Relaxed structures from a DFT study of Ga on N's site in GaN (P63mc)

They can include metastable forms and reference structures, such as a clean host or a free molecule. Learned potentials proposed many of the starting structures, and made any amorphous part.

A periodic cell (Ga151N149, charge -1, net moment 1 μB), relaxed in r2SCAN:
300
Lattice="15.919 0 0 -7.9595 13.7863 0 0 0 15.5531" pbc="T T T"
Ga -0.004 1.825 0.001
Ga 3.179 1.836 0.004
Ga 12.737 1.839 0.002
Ga 1.627 4.515 0.005
Ga -1.605 4.553 0.002
Ga 7.966 4.599 -0.001
Ga -4.823 10.121 0.002
Ga 4.828 10.114 0.004
Ga 7.96 10.112 0.002
Ga -6.382 12.871 0.001
Ga -3.237 12.938 0.005
Ga 3.211 12.909 0.004
Ga 6.37 12.869 0.002
Ga 0.084 7.119 0.091
Ga -1.756 10.296 0.091
Ga 1.786 10.216 0.154
N -0.002 1.831 1.956
N 3.179 1.836 1.958
N 6.366 1.843 1.952
N 9.555 1.844 1.953
N 12.737 1.837 1.956
N -1.597 4.576 1.959
N 1.601 4.571 1.962
N 4.779 4.592 1.952
N 7.962 4.597 1.954
N 11.145 4.596 1.952
N -3.178 7.357 1.959
N 3.188 7.35 1.961
N 6.374 7.353 1.953
N 9.552 7.355 1.952
N -4.797 10.117 1.959
N 4.794 10.112 1.962
N 7.959 10.114 1.956
N -6.376 12.87 1.956
N -3.201 12.889 1.963
N -0.001 12.872 1.961
N 3.194 12.883 1.961
N 6.368 12.868 1.957
N 0.008 7.273 2.053
N 1.661 10.15 2.083
N -1.66 10.158 2.055
Ga -0.006 9.189 2.507
Ga 1.589 0.918 2.596
Ga 4.772 0.931 2.599
Ga 7.96 0.927 2.586
Ga 11.146 0.929 2.597
Ga 14.326 0.918 2.596
Ga 0 3.67 2.595
Ga 3.192 3.668 2.599
Ga 6.371 3.679 2.591
Ga 9.554 3.68 2.591
Ga 12.731 3.671 2.595
Ga -1.607 6.411 2.618
Ga 1.618 6.406 2.629
Ga 4.782 6.43 2.586
Ga 7.964 6.434 2.591
Ga 11.147 6.436 2.583
Ga -3.213 9.191 2.619
Ga 3.221 9.177 2.636
Ga 6.377 9.189 2.598
Ga 9.544 9.191 2.596
Ga 4.777 11.949 2.597
Ga 7.957 11.949 2.596
Ga -4.782 11.953 2.595
Ga -1.605 11.985 2.63
Ga 1.598 11.987 2.635
N 1.591 0.919 4.55
N 7.96 0.932 4.542
N 11.144 0.925 4.55
N 14.325 0.918 4.549
N 0 3.671 4.547
N 6.371 3.678 4.546
N 9.552 3.679 4.546
N 12.73 3.672 4.547
N 4.787 6.428 4.542
N 7.961 6.433 4.546
N 11.136 6.43 4.539
N -0.002 9.19 4.51
N 6.372 9.189 4.55
N 9.545 9.189 4.548
N 4.777 11.949 4.55
N 7.957 11.948 4.55
N -4.781 11.952 4.547
N 4.775 0.928 4.551
N 3.19 3.672 4.55
N -1.607 6.421 4.566
N 1.61 6.42 4.573
N -3.203 9.185 4.567
N 3.203 9.181 4.577
N -1.595 11.972 4.574
N 1.593 11.97 4.577
Ga -0.001 1.836 5.188
Ga 3.183 1.838 5.19
Ga 6.369 1.843 5.187
Ga 9.551 1.843 5.187
Ga 12.734 1.839 5.19
Ga -1.594 4.585 5.186
Ga 1.594 4.583 5.189
Ga 4.78 4.595 5.187
Ga 7.961 4.597 5.185
Ga 11.142 4.596 5.185
Ga -3.196 7.346 5.184
Ga 3.199 7.343 5.192
Ga 0 7.356 5.154
Ga 6.371 7.351 5.187
Ga 9.551 7.352 5.185
Ga -4.787 10.114 5.187
Ga -1.59 10.109 5.154
Ga 1.586 10.107 5.157
Ga 4.786 10.113 5.194
Ga 7.959 10.11 5.19
Ga -6.371 12.868 5.188
Ga -3.194 12.876 5.189
Ga -0.001 12.886 5.192
Ga 3.191 12.875 5.193
Ga 6.367 12.868 5.189
N -0.002 1.834 7.139
N 3.182 1.837 7.14
N 6.367 1.841 7.139
N 9.551 1.841 7.14
N 12.734 1.837 7.141
N -1.594 4.581 7.132
N 1.592 4.58 7.134
N 4.778 4.594 7.139
N 7.96 4.596 7.139
N 11.142 4.595 7.138
N -3.196 7.346 7.125
N 0 7.346 7.114
N 3.197 7.346 7.132
N 6.37 7.352 7.14
N 9.55 7.352 7.138
N -4.79 10.116 7.133
N -1.599 10.114 7.114
N 1.595 10.112 7.116
N 4.785 10.115 7.139
N 7.958 10.11 7.141
N -6.373 12.868 7.139
N -3.197 12.876 7.134
N 0 12.882 7.132
N 3.193 12.874 7.139
N 6.367 12.868 7.141
Ga -1.602 6.426 7.742
Ga 1.6 6.426 7.744
Ga -3.195 9.187 7.742
Ga -0.002 9.19 7.739
Ga -1.595 11.96 7.744
Ga 1.59 0.918 7.779
Ga 4.775 0.922 7.78
Ga 7.959 0.924 7.784
Ga 11.142 0.921 7.782
Ga 14.326 0.918 7.78
Ga -0.002 3.672 7.778
Ga 3.186 3.674 7.78
Ga 6.368 3.677 7.781
Ga 9.552 3.677 7.781
Ga 12.733 3.675 7.78
Ga 4.78 6.431 7.784
Ga 7.96 6.434 7.781
Ga 11.141 6.432 7.782
Ga 3.19 9.187 7.75
Ga 6.368 9.19 7.782
Ga 9.548 9.19 7.78
Ga -4.781 11.95 7.778
Ga 4.776 11.949 7.783
Ga 7.957 11.948 7.78
Ga 1.591 11.956 7.751
N 1.589 0.918 9.729
N 4.775 0.925 9.728
N 7.959 0.924 9.734
N 11.142 0.921 9.732
N 14.325 0.917 9.731
N -0.002 3.674 9.727
N 3.188 3.673 9.728
N 6.369 3.677 9.733
N 9.552 3.677 9.732
N 12.731 3.672 9.73
N -1.617 6.416 9.681
N 1.616 6.416 9.682
N 4.779 6.431 9.734
N 7.96 6.434 9.732
N 11.141 6.432 9.733
N -3.212 9.178 9.681
N -0.006 9.188 9.687
N 3.2 9.18 9.692
N 6.368 9.189 9.732
N 9.545 9.19 9.73
N -4.78 11.949 9.727
N 4.773 11.947 9.732
N 7.956 11.948 9.731
N -1.596 11.978 9.682
N 1.59 11.968 9.693
Ga -0.001 7.311 10.267
Ga -1.629 10.131 10.268
Ga 1.612 10.121 10.287
Ga -0.002 1.838 10.37
Ga 3.182 1.837 10.369
Ga 6.367 1.838 10.373
Ga 9.55 1.839 10.374
Ga 12.733 1.837 10.371
Ga -1.595 4.596 10.366
Ga 1.593 4.593 10.363
Ga 4.776 4.595 10.373
Ga 7.96 4.596 10.372
Ga 11.144 4.597 10.373
Ga -3.179 7.356 10.361
Ga 3.179 7.353 10.362
Ga 6.368 7.352 10.374
Ga 9.553 7.353 10.373
Ga -4.777 10.108 10.366
Ga 4.771 10.106 10.369
Ga 7.957 10.11 10.371
Ga -6.369 12.866 10.371
Ga -3.185 12.87 10.364
Ga -0.003 12.863 10.362
Ga 3.178 12.866 10.37
Ga 6.364 12.865 10.372
N 0.003 7.26 12.169
N 1.636 10.135 12.201
N -1.671 10.158 12.169
N -0.003 1.833 12.321
N 3.18 1.836 12.316
N 6.369 1.839 12.325
N 9.55 1.84 12.325
N 12.733 1.835 12.32
N -1.595 4.586 12.316
N 1.596 4.58 12.31
N 4.777 4.596 12.324
N 7.961 4.597 12.323
N 11.145 4.6 12.325
N -3.17 7.361 12.319
N 3.177 7.355 12.318
N 6.368 7.351 12.325
N 9.556 7.353 12.325
N -4.787 10.113 12.316
N 4.775 10.107 12.32
N 7.956 10.111 12.32
N -6.375 12.868 12.321
N -3.195 12.878 12.31
N -0.002 12.86 12.319
N 3.18 12.868 12.32
N 6.364 12.866 12.323
Ga -0.036 9.169 12.667
Ga 1.59 0.919 12.959
Ga 4.772 0.921 12.958
Ga 7.959 0.909 12.965
Ga 11.141 0.916 12.958
Ga 14.324 0.917 12.96
Ga 0.001 3.675 12.956
Ga 3.184 3.673 12.957
Ga 6.37 3.677 12.963
Ga 9.554 3.679 12.963
Ga 12.737 3.675 12.958
Ga -1.565 6.439 12.956
Ga 1.575 6.431 12.951
Ga 4.767 6.438 12.965
Ga 7.963 6.435 12.963
Ga 11.16 6.444 12.965
Ga -3.167 9.212 12.957
Ga 3.157 9.2 12.958
Ga 6.364 9.191 12.958
Ga 9.551 9.194 12.958
Ga -4.777 11.95 12.957
Ga -1.603 11.934 12.952
Ga 1.586 11.919 12.958
Ga 4.769 11.944 12.959
Ga 7.956 11.947 12.96
N 1.588 0.918 14.914
N 7.965 0.927 14.918
N 11.151 0.943 14.911
N 14.324 0.915 14.914
N 4.761 0.964 14.907
N 3.215 3.642 14.907
N 0.002 3.651 14.915
N 6.378 3.682 14.915
N 9.557 3.684 14.915
N 12.723 3.658 14.91
N 1.68 6.294 14.9
N -1.603 6.359 14.914
N 4.787 6.434 14.918
N 7.969 6.434 14.915
N 11.161 6.444 14.919
N -3.261 9.219 14.914
Ga -0.016 9.185 14.864
N 3.267 9.198 14.917
N 6.394 9.186 14.91
N 9.527 9.19 14.91
N 7.954 11.948 14.914
N -4.798 11.964 14.915
N 1.637 12.01 14.918
N 4.786 11.954 14.918
N -1.671 12.094 14.901
Ga 6.37 1.842 15.548
Ga 4.781 4.595 15.548
Ga 11.15 4.605 15.549
Ga -3.144 7.377 15.549
Ga 3.175 7.352 15.549
Ga 9.563 7.355 15.549
Ga -0.007 12.858 15.55
Ga 9.552 1.845 15.55
Ga 6.375 7.35 15.55
